Relaxed structures: P-4m2 AlInP2(112) [zincblende (110)] on I4mm BaSrTi2O6(100) [perovskite (110)]

1 cell of AlInP2(112) on 1 of BaSrTi2O6(100), with [1-10] along [010]; the film is strained by −1.2% and −1.4% in the plane and +1.0% along its normal. The learned potential PET-MAD placed the film on the substrate, for up to three pairs of terminations. DFT then relaxed up to 6 Å on each side of the interface, with the rest of the substrate held and the rest of the film rigid, and the same atoms of each slab alone.

The interface (9 Al, 7 Ba, 9 In, 42 O, 18 P, 7 Sr and 14 Ti atoms), relaxed in r2SCAN+rVV10:
106
Lattice="5.5771 0 0 0 7.928 0 0 0 50.4" pbc="T T F"
O 1.207 2.054 6.577
O 4.337 5.779 6.576
Ba 5.574 7.88 7.499
O 2.77 7.865 7.621
Ti 2.512 1.963 7.737
O 2.804 3.895 7.736
Sr 5.548 3.917 7.748
Ti 3.041 5.895 7.745
O 1.213 5.858 8.931
O 4.341 1.905 8.951
O 1.497 1.866 9.226
O 4.062 5.955 9.232
Ti 5.515 1.982 10.461
Ba 2.774 3.931 10.502
O 5.566 3.871 10.458
Ti 0.052 5.98 10.458
O 0.016 7.843 10.469
Sr 2.796 7.917 10.493
O 1.398 1.908 11.864
O 4.179 1.908 11.864
O 1.391 5.872 11.871
O 4.186 5.872 11.871
Ti 2.788 1.984 13.262
O 2.788 3.88 13.262
Sr 0 3.954 13.262
Ti 2.788 5.948 13.262
O 2.788 7.844 13.262
Ba 0 7.895 13.262
O 1.398 1.908 14.66
O 4.179 1.908 14.66
O 1.391 5.872 14.653
O 4.186 5.872 14.653
Ti 0 1.984 16.05
O 0 3.88 16.05
Ba 2.788 3.931 16.05
Ti 0 5.948 16.05
O 0 7.844 16.05
Sr 2.788 7.918 16.05
O 1.398 1.908 17.441
O 4.179 1.908 17.441
O 1.391 5.872 17.448
O 4.186 5.872 17.448
Ti 2.788 1.984 18.839
O 2.788 3.88 18.839
Sr 0 3.954 18.839
Ti 2.788 5.948 18.839
O 2.788 7.844 18.839
Ba 0 7.895 18.839
O 1.425 1.886 20.229
O 1.398 5.879 20.184
O 4.187 1.896 20.289
O 4.182 5.896 20.293
Ti 5.566 2.006 21.636
O 0.057 3.864 21.567
Ba 2.825 3.935 21.572
Sr 2.768 7.921 21.562
Ti 5.563 5.977 21.656
O 0.005 7.839 21.661
O 1.59 5.922 22.845
O 1.529 1.898 22.953
O 4.438 1.963 23.195
O 4.492 5.781 23.223
O 2.887 3.876 24.243
Ti 2.742 5.974 24.237
O 2.938 7.834 24.166
Ti 2.773 2.028 24.256
Sr 0.148 3.924 24.593
Ba 0.124 7.904 24.68
O 1.524 5.785 25.579
O 1.691 1.92 25.771
P 4.111 3.596 27.24
P 3.86 7.797 27.221
Al 2.538 1.819 27.37
In 2.634 5.628 27.51
P 1.106 1.84 29.254
Al 5.25 3.701 29.308
In 5.245 7.702 29.302
P 1.073 5.604 29.459
P 3.893 3.803 31.271
In 2.484 1.723 31.363
Al 2.486 5.698 31.374
P 3.911 7.584 31.457
P 1.106 5.786 33.304
In 5.27 3.709 33.393
Al 5.269 7.673 33.393
P 1.107 1.632 33.483
P 3.894 7.756 35.329
Al 2.48 1.716 35.419
In 2.481 5.68 35.419
P 3.896 3.603 35.508
P 1.106 1.799 37.355
Al 5.269 3.687 37.444
In 5.27 7.651 37.444
P 1.107 5.574 37.533
In 2.501 1.707 39.435
P 3.936 3.771 39.408
Al 2.502 5.654 39.441
P 3.912 7.555 39.581
P 1.096 5.739 41.364
P 1.128 1.601 41.566
In 5.263 3.662 41.602
Al 5.288 7.642 41.552
Al 2.913 1.654 43.073
In 2.864 5.683 43.114
P 4.17 7.731 43.639
P 3.968 3.571 43.816

The strained slab of P-4m2 AlInP2(112) [zincblende (110)] alone (9 Al, 9 In and 18 P atoms), relaxed in r2SCAN+rVV10:
36
Lattice="5.5771 0 0 0 7.928 0 0 0 30.24" pbc="T T F"
P 3.966 7.801 6.71
P 4.176 3.619 6.883
In 2.869 5.676 7.392
Al 2.906 1.779 7.473
In 5.261 7.688 8.916
P 1.118 1.832 8.972
Al 5.275 3.724 8.979
P 1.104 5.618 9.161
P 3.916 3.805 10.961
In 2.507 1.719 11.096
Al 2.504 5.706 11.091
P 3.945 7.585 11.121
P 1.112 5.784 13.004
In 5.276 3.707 13.093
Al 5.275 7.671 13.093
P 1.113 1.63 13.183
P 3.9 7.755 15.029
Al 2.486 1.714 15.119
In 2.487 5.678 15.119
P 3.901 3.601 15.208
P 1.112 1.798 17.055
Al 5.275 3.685 17.144
In 5.276 7.649 17.144
P 1.113 5.572 17.233
In 2.506 1.706 19.135
P 3.942 3.769 19.108
Al 2.508 5.652 19.141
P 3.918 7.553 19.28
P 1.102 5.737 21.064
P 1.134 1.599 21.266
In 5.269 3.66 21.302
Al 5.294 7.641 21.252
Al 2.919 1.652 22.773
In 2.87 5.681 22.814
P 4.176 7.729 23.339
P 3.974 3.569 23.515
